Relaxed structures: P63/mmc MoS2(0001) on R-3 CaSnO3(0001)

3 cells of MoS2(0001) on 1 of CaSnO3(0001), with [01-10] along [1-210]; the film is strained by +0.1% and +0.1% in the plane and +0.5% along its normal. The learned potential PET-MAD placed the film on the substrate, for up to three pairs of terminations. DFT then relaxed up to 6 Å on each side of the interface, with the rest of the substrate held and the rest of the film rigid, and the same atoms of each slab alone.

The interface (8 Ca, 12 Mo, 24 O, 24 S and 8 Sn atoms), relaxed in r2SCAN+rVV10:
76
Lattice="5.5036 0 0 -2.7518 4.7662 0 0 0 57.6" pbc="T T F"
Ca -2.751 4.766 7.241
O 3.435 0.041 7.908
O 1.07 1.768 7.911
O 3.75 2.955 7.911
Sn 0.001 3.176 8.932
Sn 2.752 1.588 9.147
O -0.977 1.83 10.217
O 1.655 3.001 10.218
O -0.673 4.697 10.22
Ca -2.75 4.765 11.168
Ca 0 3.178 12.046
O 3.876 0.171 12.983
O 0.962 1.324 12.983
O 3.418 3.271 12.983
Sn 2.752 1.589 13.956
Sn 0 0 14.336
O 1.79 0.264 15.31
O 4.38 1.418 15.31
O 2.086 3.084 15.31
Ca 0 3.178 16.247
Ca 2.752 1.589 17.13
O 0.666 1.683 18.067
O -1.628 3.348 18.067
O 0.962 4.502 18.067
Sn 0 0 19.041
Sn 0 3.178 19.421
O -0.666 1.495 20.394
O 1.79 3.442 20.394
O -1.124 4.596 20.394
Ca 2.752 1.589 21.34
Ca 0 0 22.212
O 3.436 0.065 23.186
O 1.092 1.758 23.186
O 3.728 2.942 23.186
Sn 0 3.177 24.261
Sn 2.752 1.588 24.469
O -1.009 1.83 25.5
O 1.672 2.975 25.5
O -0.661 4.724 25.5
Ca -2.752 4.765 26.112
S 0.927 1.592 28.625
S -1.825 3.166 28.625
S 0.914 4.762 28.625
Mo 2.757 1.585 30.18
Mo 0.005 3.173 30.179
Mo -2.747 4.762 30.186
S 0.923 1.586 31.738
S -1.828 3.172 31.738
S 0.921 4.762 31.738
S 2.761 1.584 34.855
S 0.009 3.172 34.855
S -2.742 4.761 34.855
Mo 0.925 1.584 36.411
Mo -1.827 3.172 36.411
Mo 0.925 4.761 36.411
S 2.76 1.583 37.967
S 0.008 3.172 37.967
S -2.744 4.761 37.967
S 0.924 1.577 41.086
S -1.827 3.165 41.086
S 0.925 4.754 41.086
Mo 2.76 1.575 42.641
Mo 0.009 3.164 42.641
Mo -2.743 4.753 42.641
S 0.925 1.575 44.196
S -1.826 3.163 44.196
S 0.925 4.752 44.196
S 2.759 1.575 47.247
S 0.007 3.163 47.247
S 2.759 4.752 47.247
Mo 0.923 1.573 48.802
Mo 3.675 3.162 48.802
Mo 0.923 4.751 48.802
S 2.759 1.574 50.357
S 0.007 3.163 50.357
S 2.759 4.752 50.357

The strained slab of P63/mmc MoS2(0001) alone (12 Mo and 24 S atoms), relaxed in r2SCAN+rVV10:
36
Lattice="5.5036 0 0 -2.7518 4.7662 0 0 0 35.84" pbc="T T F"
S 0.928 1.58 7.092
S -1.823 3.169 7.091
S 0.928 4.758 7.091
Mo 2.762 1.58 8.646
Mo 0.01 3.169 8.647
Mo -2.742 4.757 8.646
S 0.927 1.583 10.201
S -1.826 3.173 10.2
S 0.926 4.761 10.201
S 2.762 1.58 13.248
S 0.01 3.169 13.248
S -2.742 4.758 13.248
Mo 0.926 1.58 14.803
Mo -1.826 3.169 14.803
Mo 0.926 4.758 14.803
S 2.761 1.58 16.36
S 0.009 3.169 16.36
S -2.743 4.757 16.36
S 0.925 1.573 19.479
S 3.677 3.162 19.479
S 0.925 4.751 19.479
Mo 2.761 1.572 21.034
Mo 0.009 3.16 21.034
Mo 2.761 4.749 21.034
S 0.926 1.571 22.589
S 3.678 3.16 22.589
S 0.926 4.749 22.589
S 2.759 1.571 25.639
S 0.008 3.16 25.639
S 2.76 4.749 25.639
Mo 0.924 1.57 27.194
Mo 3.675 3.159 27.194
Mo 0.924 4.747 27.194
S 2.759 1.571 28.749
S 0.007 3.159 28.749
S 2.759 4.748 28.749
